Relaxed surfaces of ZrSn (Cmcm)

Miller indices refer to the conventional cell with roughly a = 4.0 Å, b = 10.9 Å, c = 4.2 Å. A slab's termination, or an adsorbate's site, needn't be the most stable one. Unless it was free, the lattice is the bulk crystal's, which may come from another functional.

A (111) slab (6 Sn and 6 Zr atoms), relaxed in r2SCAN:
12
Lattice="5.7434 0 0 -1.4559 5.6901 0 0 0 21.5133" pbc="T T F"
Sn 0.264 5.617 7.34
Zr 1.364 2.769 7.873
Sn 4.146 3.461 8.022
Zr 4.431 0.517 8.308
Sn 0.17 2.4 10.39
Zr -0.109 5.338 10.425
Sn 4.118 0.166 11.123
Zr 2.94 2.919 11.088
Zr -0.143 2.049 13.205
Sn 4.429 4.796 13.492
Zr 1.468 5.488 13.64
Sn 2.567 2.64 14.173
